Relaxed crystal structures

Cs3FeBr5 (I4/mcm), relaxed in r2SCAN:
{"group": "I4/mcm", "cell": {"a": 9.677, "c": 15.3}, "sites": [["Cs", "4a", 0, 0, 0.25], ["Cs", "8h", 0.1601, 0.6601, 0], ["Fe", "4b", 0, 0.5, 0.25], ["Br", "4c", 0, 0, 0], ["Br", "16l", 0.1436, 0.6436, 0.3438]]}

Tl3FeCl5 (I4/mcm), relaxed in r2SCAN:
{"group": "I4/mcm", "cell": {"a": 8.345, "c": 14.739}, "sites": [["Tl", "4a", 0, 0, 0.25], ["Tl", "8h", 0.1594, 0.6594, 0], ["Fe", "4b", 0, 0.5, 0.25], ["Cl", "4c", 0, 0, 0], ["Cl", "16l", 0.1533, 0.6533, 0.3452]]}
